Relaxed point defects in CaB2C4 (Amm2)

Each is one defect in a periodic cell, named by the atoms that it adds and removes. Nearby atoms may have rearranged, and its site needn't be the most stable one. Unless it was free, the lattice is the bulk crystal's, which may come from another functional.

One interstitial B atom (B25C48Ca12, charge -1), loosely relaxed in r2SCAN:
85
Lattice="-4.3911 0 9.1185 -4.3911 7.922 -4.5593 -4.3911 -7.922 -4.5593" pbc="T T T"
Ca -8.726 0.064 -8.973
C -6.48 0 -6.062
B -6.548 -2.629 -6.044
B -6.515 2.623 -6.043
C -6.582 -3.961 -5.251
C -6.525 -1.259 -5.328
C -6.479 1.26 -5.326
C -6.576 3.957 -5.248
Ca -8.722 0.006 -4.689
C -6.641 -3.955 -3.784
B -6.547 -1.333 -3.767
B -6.524 1.335 -3.769
C -6.568 3.966 -3.784
C -6.786 -5.196 -3.06
C -6.584 -2.693 -3.047
C -10.941 0.006 -2.978
C -6.538 0.001 -2.971
C -6.555 2.701 -3.048
C -6.576 5.229 -3.044
Ca -4.407 -4.184 -2.404
Ca -4.365 3.967 -2.365
B -5.543 -6.851 -2.178
B -6.726 -5.271 -1.498
B -6.57 -2.629 -1.495
B -2.205 -2.637 -1.487
C -10.966 0.008 -1.51
C -6.562 -0.002 -1.513
C -2.126 -0.001 -1.496
B -6.561 2.625 -1.488
B -2.173 2.628 -1.481
B -6.572 5.284 -1.479
C -6.653 -6.652 -0.785
C -10.972 -1.255 -0.77
C -6.568 -1.265 -0.773
C -2.146 -1.265 -0.765
C -10.942 1.267 -0.769
C -6.562 1.26 -0.771
C -2.155 1.257 -0.761
C -6.591 -3.961 -0.694
C -6.568 3.954 -0.688
C -6.582 6.628 -0.749
Ca -4.39 -0.036 -0.173
Ca -8.747 -0.003 -0.113
B -6.537 -6.581 0.798
C -6.556 -3.956 0.765
B -10.912 -1.329 0.793
B -6.559 -1.329 0.791
B -2.188 -1.34 0.778
B -10.874 1.334 0.796
B -6.556 1.331 0.792
B -2.309 1.356 0.786
C -6.593 3.958 0.773
B -6.565 6.584 0.799
C -6.546 -5.219 1.504
C -10.94 -2.699 1.511
C -6.559 -2.698 1.506
C -10.899 2.698 1.511
C -6.588 2.698 1.511
C -6.608 5.224 1.515
C -10.843 -0.001 1.589
C -6.542 0 1.586
C -2.317 0.002 1.6
Ca -8.752 -3.966 2.186
Ca -4.368 -3.957 2.212
Ca -8.773 3.991 2.207
Ca -4.442 4.06 2.214
B -6.554 -5.291 3.073
B -6.56 -2.628 3.072
C -6.551 0 3.055
C -2.281 -0.047 3.074
B -6.584 2.628 3.074
B -6.606 5.298 3.079
C -6.556 -1.262 3.792
C -6.568 1.259 3.792
C -6.564 -3.96 3.867
C -6.592 3.962 3.871
Ca -8.732 -0.037 4.494
Ca -4.391 -0.007 4.535
C -6.564 -3.965 5.337
C -6.568 3.962 5.337
B -6.566 -1.337 5.359
B -6.561 1.331 5.357
C -6.602 -2.706 6.073
C -6.561 2.698 6.076
C -6.544 -0.002 6.156

One interstitial B atom (B25C48Ca12, charge +2, atomic moments summing to 0.5 μB), loosely relaxed in r2SCAN:
85
Lattice="-4.3911 0 9.1185 -4.3911 7.922 -4.5593 -4.3911 -7.922 -4.5593" pbc="T T T"
C -6.535 -0.005 -6.069
B -6.555 -2.635 -6.045
B -6.554 2.62 -6.043
C -6.54 -1.273 -5.328
C -6.542 1.254 -5.328
C -6.552 -3.973 -5.24
C -6.565 3.957 -5.246
Ca -8.715 -0.048 -4.641
C -6.544 -3.951 -3.791
B -6.547 -1.342 -3.768
B -6.556 1.327 -3.766
C -6.565 3.958 -3.788
C -6.659 -5.239 -3.037
C -6.556 -2.713 -3.046
C -10.927 0.001 -2.982
C -6.562 -0.01 -2.971
C -6.565 2.697 -3.049
C -6.554 5.228 -3.045
Ca -4.363 3.94 -2.372
B -5.753 -6.494 -2.317
Ca -4.334 -3.957 -2.319
Ca -8.755 3.943 -2.32
B -6.711 -5.253 -1.454
B -6.584 -2.632 -1.485
B -2.166 -2.635 -1.485
C -10.942 0.004 -1.514
C -6.581 -0.007 -1.511
C -2.168 -0.011 -1.514
B -6.557 2.615 -1.489
B -2.174 2.623 -1.489
B -6.57 5.27 -1.489
C -6.551 -6.684 -0.791
C -10.964 -1.258 -0.775
C -6.594 -1.272 -0.769
C -2.138 -1.264 -0.768
C -6.563 1.249 -0.77
C -10.939 1.261 -0.771
C -2.207 1.25 -0.782
C -6.607 6.627 -0.753
C -6.602 -3.952 -0.677
C -6.563 3.947 -0.692
Ca -4.414 -0.1 -0.133
Ca -8.76 0.004 -0.048
B -2.323 1.327 0.737
B -6.496 -6.581 0.805
C -6.561 -3.958 0.781
B -10.952 -1.336 0.791
B -6.576 -1.341 0.795
B -2.115 -1.346 0.774
B -10.935 1.332 0.796
B -6.553 1.327 0.793
C -6.59 3.954 0.769
B -6.578 6.58 0.808
C -6.541 -5.224 1.508
C -10.951 -2.703 1.513
C -6.556 -2.705 1.514
C -10.946 2.696 1.511
C -6.57 2.698 1.508
C -6.605 5.22 1.515
C -10.937 -0.005 1.59
C -6.547 -0.006 1.592
C -2.186 0.003 1.617
Ca -8.751 -3.943 2.215
Ca -8.768 3.949 2.232
Ca -4.437 4.05 2.182
B -6.555 -5.298 3.074
B -6.551 -2.633 3.079
C -2.283 -0.078 3.088
C -6.546 -0.003 3.052
B -6.562 2.625 3.075
B -6.595 5.295 3.079
C -6.551 -1.266 3.791
C -6.555 1.26 3.794
C -6.561 -3.965 3.871
C -6.57 3.96 3.873
Ca -8.72 -7.881 4.478
Ca -8.746 -0.004 4.492
Ca -4.417 0.008 4.59
C -6.562 -3.966 5.332
C -6.553 3.961 5.332
B -6.57 -1.343 5.354
B -6.57 1.334 5.357
C -6.572 -2.704 6.073
C -6.551 2.697 6.074
C -6.57 -0.006 6.153

One interstitial C atom (B24C49Ca12, charge +2), loosely relaxed in r2SCAN:
85
Lattice="-4.3911 0 9.1185 -4.3911 7.922 -4.5593 -4.3911 -7.922 -4.5593" pbc="T T T"
C -6.59 -0.004 -6.076
B -6.588 2.677 -6.077
B -6.592 -2.625 -6.037
C -7.301 1.329 -5.362
C -5.903 1.318 -5.363
C -6.596 -1.255 -5.313
C -6.593 -3.961 -5.238
C -6.594 3.976 -5.234
Ca -8.93 -0.221 -4.526
C -6.596 -3.968 -3.78
B -6.592 -1.343 -3.758
B -6.597 1.338 -3.755
C -6.596 3.969 -3.777
C -6.596 2.702 -3.051
C -6.614 -5.229 -3.043
C -6.585 -2.702 -3.044
C -11.042 -0.014 -2.96
C -6.596 -0.005 -2.978
C -6.6 5.218 -3.04
Ca -4.423 -4.066 -2.288
Ca -4.392 3.95 -2.325
B -6.621 -5.306 -1.477
B -6.591 -2.634 -1.483
B -2.201 -2.622 -1.485
C -11.005 -0.012 -1.505
C -6.593 -0.005 -1.517
C -2.199 -0.002 -1.5
B -6.599 2.623 -1.487
B -2.204 2.625 -1.478
B -6.622 5.284 -1.478
C -6.623 -6.673 -0.762
C -10.997 -1.268 -0.765
C -6.591 -1.267 -0.774
C -2.206 -1.263 -0.76
C -10.988 1.254 -0.769
C -6.595 1.258 -0.776
C -2.212 1.258 -0.76
C -6.676 6.645 -0.763
C -6.606 -3.97 -0.686
C -6.603 3.953 -0.687
Ca -8.788 -0.023 -0.072
Ca -4.395 -0.013 -0.038
B -6.616 -6.598 0.8
C -6.602 -3.97 0.773
B -10.991 -1.334 0.794
B -6.594 -1.343 0.79
B -2.21 -1.338 0.798
B -10.984 1.327 0.776
B -6.592 1.322 0.792
B -2.214 1.327 0.8
C -6.603 3.948 0.775
B -6.694 6.568 0.805
C -6.602 -5.232 1.513
C -10.986 -2.696 1.518
C -6.6 -2.707 1.51
C -10.985 2.699 1.488
C -6.581 2.687 1.513
C -6.632 5.208 1.518
C -10.984 0.007 1.583
C -6.589 -0.011 1.589
C -2.218 -0.008 1.598
Ca -8.784 -3.981 2.222
Ca -4.422 -3.963 2.227
Ca -4.402 3.971 2.234
Ca -8.769 3.868 2.267
B -6.599 -5.303 3.071
B -6.58 -2.64 3.071
C -6.563 -0.014 3.052
C -2.247 -0.01 3.058
B -6.573 2.615 3.082
B -6.608 5.284 3.08
C -6.525 -1.278 3.791
C -6.578 1.249 3.794
C -6.594 -3.971 3.866
C -6.588 3.952 3.878
Ca -4.402 0.03 4.518
Ca -8.671 -0.226 4.599
C -6.589 -3.964 5.325
C -6.592 3.957 5.34
B -6.505 -1.349 5.361
B -6.579 1.327 5.36
C -6.571 -2.709 6.076
C -6.594 2.695 6.08
C -6.547 -0.009 6.159
Ca -4.416 -0.005 9.042

One interstitial C atom (B24C49Ca12, charge -1, atomic moments summing to 0.5 μB), loosely relaxed in r2SCAN:
85
Lattice="-4.3911 0 9.1185 -4.3911 7.922 -4.5593 -4.3911 -7.922 -4.5593" pbc="T T T"
C -6.634 -0.072 -6.074
B -6.545 2.711 -6.063
B -6.671 -2.66 -6.045
C -6.671 -1.298 -5.322
C -6.429 1.189 -5.302
C -6.635 -3.98 -5.243
C -6.773 4.002 -5.217
Ca -8.785 0.058 -4.62
C -6.611 -3.972 -3.782
B -6.614 -1.346 -3.758
C -6.7 3.975 -3.782
B -6.612 1.323 -3.725
C -6.608 -5.232 -3.039
C -6.602 -2.708 -3.041
C -10.953 -0.005 -2.959
C -6.637 -0.013 -2.955
C -6.667 2.696 -3.044
C -6.645 5.232 -3.031
Ca -4.444 3.881 -2.478
Ca -4.424 -3.99 -2.319
B -6.608 -5.301 -1.478
B -6.613 -2.636 -1.479
B -2.293 -2.616 -1.48
C -10.978 -0.007 -1.497
C -6.641 -0.008 -1.491
C -2.201 -0.002 -1.502
B -6.636 2.623 -1.481
B -2.219 2.617 -1.485
B -6.591 5.291 -1.478
C -6.587 -6.665 -0.756
C -10.988 -1.274 -0.763
C -6.632 -1.27 -0.758
C -2.241 -1.258 -0.759
C -11.011 1.255 -0.758
C -6.621 1.257 -0.758
C -2.213 1.256 -0.761
C -6.549 6.657 -0.759
C -6.618 -3.969 -0.683
C -6.605 3.955 -0.683
Ca -4.414 -0.007 -0.082
Ca -8.815 0.038 0.044
B -6.589 -6.593 0.803
C -6.622 -3.965 0.778
B -11.021 -1.351 0.794
B -6.601 -1.335 0.802
B -2.233 -1.332 0.806
B -11.051 1.329 0.802
B -6.565 1.33 0.804
B -2.215 1.327 0.802
C -6.579 3.955 0.779
B -6.548 6.583 0.803
C -6.616 -5.227 1.518
C -11.022 -2.717 1.514
C -6.618 -2.704 1.516
C -11.105 2.704 1.487
C -6.54 2.695 1.519
C -6.574 5.216 1.517
C -11.036 -0.023 1.6
C -6.549 -0.005 1.598
C -2.203 -0.002 1.601
Ca -8.815 -3.951 2.23
Ca -4.432 -3.942 2.24
Ca -8.809 3.866 2.223
Ca -4.39 3.974 2.199
B -6.629 -5.298 3.077
B -6.606 -2.629 3.076
C -6.496 -0.002 3.061
C -2.181 -0.003 3.061
B -6.505 2.616 3.079
B -6.583 5.282 3.076
C -9.603 1.941 3.418
C -6.533 -1.268 3.795
C -6.446 1.251 3.797
C -6.646 -3.962 3.864
C -6.543 3.948 3.872
Ca -4.348 -0.058 4.526
Ca -8.734 -0.024 4.457
C -6.672 -3.963 5.324
C -6.577 3.945 5.331
B -6.563 -1.343 5.359
B -6.507 1.321 5.355
C -6.637 -2.703 6.073
C -6.572 2.686 6.073
C -6.541 -0.007 6.155
Ca -4.416 -0.024 9.046

Ca in place of one B atom (B23C48Ca13, charge +1, atomic moments summing to 1.3 μB), loosely relaxed in r2SCAN:
84
Lattice="-4.3911 0 9.1185 -4.3911 7.922 -4.5593 -4.3911 -7.922 -4.5593" pbc="T T T"
Ca -8.3 0.92 -8.325
B -6.569 -2.624 -6.005
C -6.513 -0.012 -6.008
B -6.718 2.632 -6.018
C -6.583 -1.276 -5.262
C -6.598 1.275 -5.294
C -6.566 -3.95 -5.21
C -6.603 3.973 -5.217
Ca -8.757 -0.008 -4.456
C -6.568 -3.943 -3.752
C -6.569 3.976 -3.755
B -6.589 -1.318 -3.714
B -6.569 1.351 -3.736
C -6.525 -5.204 -3.018
C -6.618 -2.682 -3.009
C -11.039 0.016 -2.976
C -6.571 2.717 -3.017
C -6.536 5.243 -3.024
C -6.558 0.022 -2.926
Ca -8.787 -3.904 -2.362
Ca -4.37 3.984 -2.317
Ca -4.407 -3.681 -2.24
B -6.532 -5.264 -1.461
B -2.144 -2.621 -1.451
C -10.955 0.025 -1.487
C -6.563 0.024 -1.469
C -2.124 0.031 -1.464
B -6.56 2.647 -1.456
B -2.162 2.644 -1.455
B -6.558 5.308 -1.465
B -6.628 -2.602 -1.447
C -10.871 1.285 -0.865
C -6.535 6.678 -0.756
C -6.48 -6.633 -0.75
C -6.602 -3.936 -0.659
C -10.949 -1.247 -0.734
C -6.578 -1.237 -0.733
C -2.14 -1.242 -0.733
C -6.543 1.285 -0.734
C -2.125 1.284 -0.733
C -6.589 3.98 -0.658
Ca -4.344 0.016 -0.071
Ca -8.795 0.103 0.014
B -6.585 -6.564 0.804
C -6.571 -3.934 0.799
B -10.903 -1.334 0.821
B -6.562 -1.311 0.822
B -2.085 -1.308 0.82
B -6.532 1.349 0.819
B -2.148 1.348 0.82
C -6.626 3.974 0.801
B -6.641 6.602 0.791
C -6.567 -5.199 1.527
C -6.559 -2.675 1.54
C -6.54 2.715 1.539
C -6.713 5.234 1.541
C -10.959 -2.697 1.551
C -6.553 0.022 1.62
C -2.091 0.022 1.616
C -11.239 2.797 1.563
C -10.67 -0.123 1.725
Ca -8.76 -3.935 2.23
Ca -4.367 -3.938 2.243
Ca -8.858 3.463 2.168
Ca -8.754 6.758 2.581
B -6.553 -5.256 3.096
B -6.56 -2.607 3.1
C -6.62 0.02 3.074
C -2.066 0.021 3.073
B -6.557 2.648 3.103
B -6.613 5.292 3.108
C -6.571 -1.236 3.81
C -6.621 1.284 3.815
C -6.576 -3.93 3.899
C -6.583 3.971 3.904
Ca -4.353 0.188 4.07
Ca -8.769 -0.019 4.563
C -6.62 -3.935 5.364
B -6.492 -1.299 5.361
B -6.549 1.352 5.374
C -6.576 3.97 5.366
C -6.451 -2.668 6.105
C -6.565 2.71 6.103
C -6.495 0.026 6.179

Ca in place of one B atom (B23C48Ca13, charge +3), loosely relaxed in r2SCAN:
84
Lattice="-4.3911 0 9.1185 -4.3911 7.922 -4.5593 -4.3911 -7.922 -4.5593" pbc="T T T"
B -6.548 -2.618 -6.007
C -6.52 0.025 -6.024
B -6.698 2.607 -6.036
C -6.551 -1.268 -5.283
C -6.587 1.279 -5.286
C -6.542 -3.949 -5.211
C -6.605 3.97 -5.231
Ca -4.359 0.004 -4.518
Ca -8.75 -0.029 -4.422
C -6.545 -3.938 -3.755
C -6.553 3.967 -3.766
Ca -4.153 -7.028 -3.733
B -6.56 -1.309 -3.722
B -6.562 1.352 -3.73
C -6.519 -5.202 -3.013
C -6.6 -2.679 -3.016
C -6.558 2.715 -3.021
C -6.519 5.239 -3.03
C -11.022 0.033 -2.948
C -6.551 0.022 -2.931
Ca -8.768 -3.919 -2.379
Ca -4.362 3.97 -2.302
Ca -4.413 -3.649 -2.228
B -6.509 -5.264 -1.451
B -2.144 -2.628 -1.457
C -6.574 0.024 -1.474
C -2.138 0.029 -1.466
B -6.56 2.648 -1.459
B -2.152 2.645 -1.455
B -6.543 5.311 -1.463
B -6.626 -2.602 -1.445
C -10.994 0.015 -1.431
C -10.963 1.296 -0.863
C -6.453 -6.634 -0.739
C -10.991 -1.263 -0.735
C -6.588 -1.239 -0.737
C -2.139 -1.245 -0.735
C -6.568 1.284 -0.742
C -2.159 1.283 -0.729
C -6.578 3.981 -0.661
C -6.518 6.683 -0.744
C -6.58 -3.937 -0.648
Ca -4.37 -0.004 -0.082
Ca -8.772 0.026 -0.017
B -6.562 -6.564 0.821
C -6.551 -3.934 0.815
B -10.979 -1.322 0.795
B -6.571 -1.312 0.822
B -2.103 -1.312 0.82
B -6.551 1.351 0.814
B -2.229 1.354 0.825
C -6.61 3.973 0.796
B -6.621 6.604 0.811
C -6.539 -5.206 1.54
C -6.552 -2.672 1.541
C -6.531 2.715 1.535
C -6.698 5.233 1.54
C -10.959 -2.692 1.559
C -6.578 0.024 1.616
C -2.151 0.022 1.622
C -11.177 2.803 1.563
C -10.762 -0.163 1.715
Ca -8.749 -3.935 2.221
Ca -4.338 -3.913 2.231
Ca -8.803 3.488 2.216
B -6.527 -5.242 3.125
B -6.546 -2.594 3.096
C -6.631 0.025 3.069
C -2.063 0.022 3.081
B -6.536 2.647 3.1
B -6.604 5.285 3.099
C -6.577 -1.23 3.808
C -6.62 1.287 3.813
C -6.528 -3.916 3.888
C -6.56 3.971 3.901
Ca -4.351 0.208 4.028
C -6.574 -3.955 5.338
B -6.509 -1.305 5.351
B -6.537 1.357 5.37
C -6.559 3.98 5.359
C -6.464 -2.68 6.106
C -6.543 2.718 6.105
C -6.501 0.024 6.179
Ca -4.38 -1.158 7.09

Ca in place of one B atom (B23C48Ca13, charge -1), relaxed in r2SCAN:
84
Lattice="-4.3911 0 9.1185 -4.3911 7.922 -4.5593 -4.3911 -7.922 -4.5593" pbc="T T T"
Ca -8.034 0.823 -8.295
B -6.641 -2.636 -5.994
C -6.534 -0.03 -6.025
B -6.804 2.656 -6.029
C -6.738 -1.276 -5.277
C -6.662 1.274 -5.314
C -6.615 -3.955 -5.208
C -6.625 3.973 -5.216
Ca -8.8 0.031 -4.415
C -6.599 3.985 -3.754
C -6.623 -3.949 -3.746
B -6.66 -1.32 -3.728
B -6.599 1.356 -3.748
C -6.563 -5.205 -3.013
C -6.668 -2.681 -3.013
C -11.089 0.025 -2.953
C -6.601 2.723 -3.019
C -6.552 5.251 -3.018
C -6.561 0.024 -2.941
Ca -4.454 -3.662 -2.266
Ca -4.398 3.991 -2.339
B -6.575 -5.262 -1.458
B -6.649 -2.598 -1.45
B -2.142 -2.619 -1.454
C -6.502 0.029 -1.481
C -2.082 0.03 -1.463
C -10.868 0.051 -1.468
B -2.175 2.638 -1.451
B -6.564 2.652 -1.454
B -6.581 5.317 -1.457
C -10.664 1.302 -0.84
C -6.513 -6.628 -0.74
C -6.649 -3.93 -0.659
C -10.847 -1.242 -0.702
C -6.512 -1.234 -0.743
C -2.114 -1.243 -0.73
C -6.474 1.29 -0.742
C -2.073 1.283 -0.731
C -6.617 3.988 -0.652
C -6.553 6.686 -0.743
Ca -4.285 0.039 -0.084
Ca -8.741 0.093 0.027
B -6.629 -6.559 0.816
C -6.594 -3.93 0.799
B -6.494 -1.303 0.815
B -2.054 -1.3 0.825
B -2.08 1.349 0.824
B -6.466 1.355 0.817
C -6.643 3.981 0.814
B -6.683 6.612 0.805
B -10.719 -1.344 0.874
C -6.588 -5.19 1.533
C -6.549 -2.666 1.534
C -6.545 2.718 1.542
C -10.974 -2.7 1.559
C -6.46 0.029 1.617
C -2.037 0.027 1.622
C -11.463 2.835 1.55
C -6.713 5.239 1.557
C -10.312 -0.122 1.8
Ca -8.983 3.269 1.969
Ca -8.784 -3.926 2.238
Ca -4.421 4.016 2.202
Ca -4.395 -3.948 2.258
Ca -8.708 6.717 2.625
B -6.557 -5.26 3.109
B -6.581 -2.601 3.096
C -6.579 0.023 3.07
C -2.067 0.026 3.083
B -6.589 2.651 3.104
B -6.59 5.298 3.131
C -6.563 -1.229 3.81
C -6.62 1.284 3.815
C -6.659 -3.915 3.899
C -6.599 3.969 3.912
Ca -4.354 0.167 4.091
Ca -8.817 -0.03 4.344
C -6.73 -3.918 5.376
B -6.476 -1.296 5.365
B -6.571 1.346 5.376
C -6.607 3.967 5.373
C -6.443 -2.662 6.107
C -6.603 2.704 6.106
C -6.477 0.026 6.18

Ca in place of one B atom (B23C48Ca13, charge -3), loosely relaxed in r2SCAN:
84
Lattice="-4.3911 0 9.1185 -4.3911 7.922 -4.5593 -4.3911 -7.922 -4.5593" pbc="T T T"
Ca -8.182 0.939 -7.796
B -6.634 -2.657 -5.992
C -6.547 -0.059 -6.015
B -6.673 2.649 -6.026
C -6.708 -1.311 -5.259
C -6.69 1.252 -5.316
C -6.603 -3.976 -5.203
C -6.516 3.972 -5.211
Ca -8.761 -0.047 -4.408
C -6.565 -3.967 -3.741
B -6.623 -1.345 -3.715
B -6.619 1.336 -3.745
C -6.587 3.972 -3.749
C -6.495 -5.226 -3.01
C -6.612 -2.706 -2.998
C -6.61 2.702 -3.019
C -6.591 5.235 -3.019
C -10.866 -0.012 -2.949
C -6.591 0.008 -2.935
Ca -4.42 3.994 -2.352
Ca -4.363 -3.626 -2.282
B -6.495 -5.282 -1.452
B -2.103 -2.607 -1.451
C -10.864 0.002 -1.484
C -6.594 0.011 -1.473
C -2.322 0.01 -1.475
B -6.595 2.635 -1.457
B -2.235 2.622 -1.452
B -6.599 5.301 -1.457
B -6.62 -2.622 -1.437
C -11.239 1.207 -0.795
C -6.448 -6.652 -0.736
C -10.852 -1.271 -0.72
C -2.253 -1.253 -0.737
C -6.611 -1.248 -0.731
C -6.569 1.273 -0.735
C -2.238 1.265 -0.735
C -6.615 3.968 -0.658
C -6.52 6.661 -0.744
C -6.583 -3.955 -0.65
Ca -4.407 0.008 -0.054
Ca -8.854 0.237 0.042
B -6.553 -6.588 0.822
C -6.587 -3.959 0.818
B -6.596 -1.324 0.823
B -2.156 -1.316 0.817
B -6.546 1.343 0.823
B -2.157 1.329 0.815
C -6.608 3.967 0.809
B -6.582 6.582 0.813
B -10.787 -1.351 0.857
C -6.6 -2.687 1.544
C -6.558 2.703 1.543
C -6.635 5.221 1.55
C -6.586 -5.223 1.554
C -11.008 -2.713 1.556
C -6.536 0.013 1.619
C -2.132 0.009 1.62
C -11.305 2.854 1.57
C -10.392 -0.142 1.783
Ca -8.805 -3.968 2.21
Ca -4.42 -3.977 2.245
Ca -8.837 3.733 2.171
Ca -4.387 3.98 2.205
B -6.678 -5.314 3.137
B -6.592 -2.622 3.103
C -6.58 0.008 3.076
C -2.035 0.007 3.081
B -6.568 2.632 3.106
B -6.579 5.293 3.121
C -6.56 -1.245 3.811
C -6.582 1.266 3.815
C -6.637 -3.946 3.905
C -6.587 3.954 3.906
Ca -4.319 0.074 4.023
Ca -8.822 0.015 4.258
C -6.618 -3.902 5.384
B -6.515 -1.287 5.37
B -6.608 1.337 5.374
C -6.62 3.955 5.37
C -6.421 -2.64 6.104
C -6.641 2.697 6.104
C -6.647 0.02 6.177
Ca -4.378 -0.397 7.488

Ca in place of one B atom (B23C48Ca13, charge +2, atomic moments summing to 0.6 μB), loosely relaxed in r2SCAN:
84
Lattice="-4.3911 0 9.1185 -4.3911 7.922 -4.5593 -4.3911 -7.922 -4.5593" pbc="T T T"
B -6.548 -2.605 -6.017
C -6.522 0.033 -6.032
B -6.719 2.64 -5.992
C -6.554 -1.251 -5.29
C -6.588 1.286 -5.284
C -6.544 -3.937 -5.22
C -6.604 3.983 -5.204
Ca -8.746 -0.013 -4.459
Ca -4.06 -6.893 -3.761
C -6.557 -3.935 -3.762
B -6.568 -1.311 -3.728
B -6.559 1.353 -3.726
C -6.555 3.98 -3.746
C -6.524 -5.197 -3.02
C -6.62 -2.677 -3.019
C -11.017 0.002 -2.981
C -6.555 2.718 -3.013
C -6.522 5.247 -3.02
C -6.547 0.019 -2.93
Ca -8.739 3.984 -2.303
Ca -4.356 3.989 -2.31
Ca -4.423 -3.653 -2.211
B -6.524 -5.265 -1.459
C -10.965 -0.01 -1.493
C -6.561 0.017 -1.471
C -2.127 0.034 -1.46
B -6.552 2.641 -1.454
B -2.147 2.653 -1.457
B -6.545 5.309 -1.463
B -6.648 -2.608 -1.447
B -2.136 -2.618 -1.443
C -10.947 1.235 -0.871
C -10.957 -1.277 -0.755
C -6.518 6.678 -0.758
C -6.463 -6.634 -0.745
C -6.603 -3.943 -0.651
C -6.575 -1.248 -0.735
C -2.135 -1.239 -0.73
C -6.555 1.275 -0.737
C -2.144 1.29 -0.732
C -6.58 3.975 -0.662
Ca -4.356 0.016 -0.069
Ca -8.778 0.02 -0.022
B -6.561 -6.573 0.812
C -6.556 -3.948 0.811
B -10.956 -1.316 0.785
B -6.559 -1.324 0.826
B -2.092 -1.303 0.823
B -6.548 1.339 0.818
B -2.197 1.357 0.821
C -6.625 3.963 0.794
B -6.633 6.591 0.785
C -6.545 -5.218 1.547
C -10.956 -2.68 1.542
C -6.546 -2.687 1.549
C -6.549 2.704 1.534
C -6.705 5.222 1.53
C -6.566 0.01 1.621
C -2.121 0.028 1.617
C -11.241 2.838 1.619
C -10.763 -0.112 1.687
Ca -8.75 -3.934 2.217
Ca -8.836 3.483 2.195
Ca -4.393 3.992 2.179
Ca -8.754 6.75 2.557
B -6.549 -5.269 3.129
B -6.548 -2.614 3.108
C -6.622 0.013 3.075
C -2.061 0.024 3.074
B -6.553 2.637 3.1
B -6.607 5.272 3.091
C -6.57 -1.243 3.817
C -6.618 1.277 3.816
C -6.567 -3.94 3.915
C -6.575 3.961 3.897
Ca -4.344 0.189 4.061
Ca -8.755 0.004 4.574
C -6.616 -3.931 5.371
B -6.489 -1.297 5.365
B -6.536 1.359 5.376
C -6.563 3.981 5.357
C -6.469 -2.666 6.114
C -6.546 2.722 6.101
C -6.49 0.032 6.182

Ca in place of one B atom (B23C48Ca13, charge -2, atomic moments summing to 0.7 μB), loosely relaxed in r2SCAN:
84
Lattice="-4.3911 0 9.1185 -4.3911 7.922 -4.5593 -4.3911 -7.922 -4.5593" pbc="T T T"
Ca -8.286 0.988 -7.809
B -6.592 -2.642 -6.003
C -6.535 -0.024 -6.003
B -6.642 2.653 -6.01
C -6.619 -1.296 -5.259
C -6.661 1.267 -5.296
C -6.594 -3.966 -5.211
C -6.512 3.979 -5.202
Ca -8.753 -0.057 -4.397
C -6.553 -3.96 -3.749
B -6.586 -1.338 -3.71
B -6.604 1.34 -3.73
C -6.581 3.978 -3.745
C -6.485 -5.22 -3.017
C -6.606 -2.703 -3
C -10.874 -0.012 -2.959
C -6.604 2.706 -3.015
C -6.588 5.241 -3.02
C -6.577 0.006 -2.926
Ca -4.406 4.006 -2.36
Ca -4.35 -3.642 -2.262
B -6.483 -5.278 -1.455
C -10.889 -0.001 -1.497
C -6.603 0.01 -1.464
C -2.335 0.015 -1.476
B -6.592 2.637 -1.456
B -2.236 2.63 -1.457
B -6.59 5.303 -1.461
B -6.622 -2.622 -1.436
B -2.103 -2.606 -1.447
C -11.278 1.194 -0.801
C -6.445 -6.65 -0.741
C -10.873 -1.273 -0.746
C -6.625 -1.251 -0.728
C -2.269 -1.25 -0.74
C -6.587 1.273 -0.733
C -2.256 1.27 -0.739
C -6.605 3.969 -0.66
C -6.51 6.662 -0.749
C -6.571 -3.956 -0.65
Ca -4.423 0.005 -0.04
Ca -8.866 0.225 -0.005
B -6.544 -6.588 0.814
C -6.575 -3.961 0.819
B -10.864 -1.343 0.811
B -6.621 -1.326 0.827
B -2.168 -1.311 0.815
B -6.569 1.341 0.824
B -2.182 1.335 0.808
C -6.596 3.966 0.803
B -6.573 6.583 0.804
C -10.98 -2.706 1.548
C -6.602 -2.693 1.547
C -6.562 2.701 1.541
C -6.616 5.219 1.539
C -6.571 -5.227 1.553
C -6.582 0.009 1.622
C -2.155 0.014 1.617
C -11.223 2.825 1.59
C -10.541 -0.159 1.751
Ca -8.793 -3.998 2.208
Ca -4.41 -3.974 2.247
Ca -8.812 3.768 2.19
Ca -4.377 3.958 2.214
B -6.668 -5.325 3.138
B -6.59 -2.631 3.107
C -6.612 0.004 3.08
C -2.037 0.009 3.076
B -6.568 2.631 3.105
B -6.566 5.289 3.105
C -6.579 -1.251 3.813
C -6.597 1.267 3.815
C -6.616 -3.96 3.912
C -6.575 3.957 3.901
Ca -4.327 0.062 4.014
Ca -8.797 0.018 4.42
C -6.591 -3.918 5.383
B -6.52 -1.295 5.372
B -6.599 1.341 5.374
C -6.602 3.963 5.363
C -6.433 -2.65 6.105
C -6.632 2.702 6.1
C -6.647 0.019 6.176
Ca -4.395 -0.445 7.464
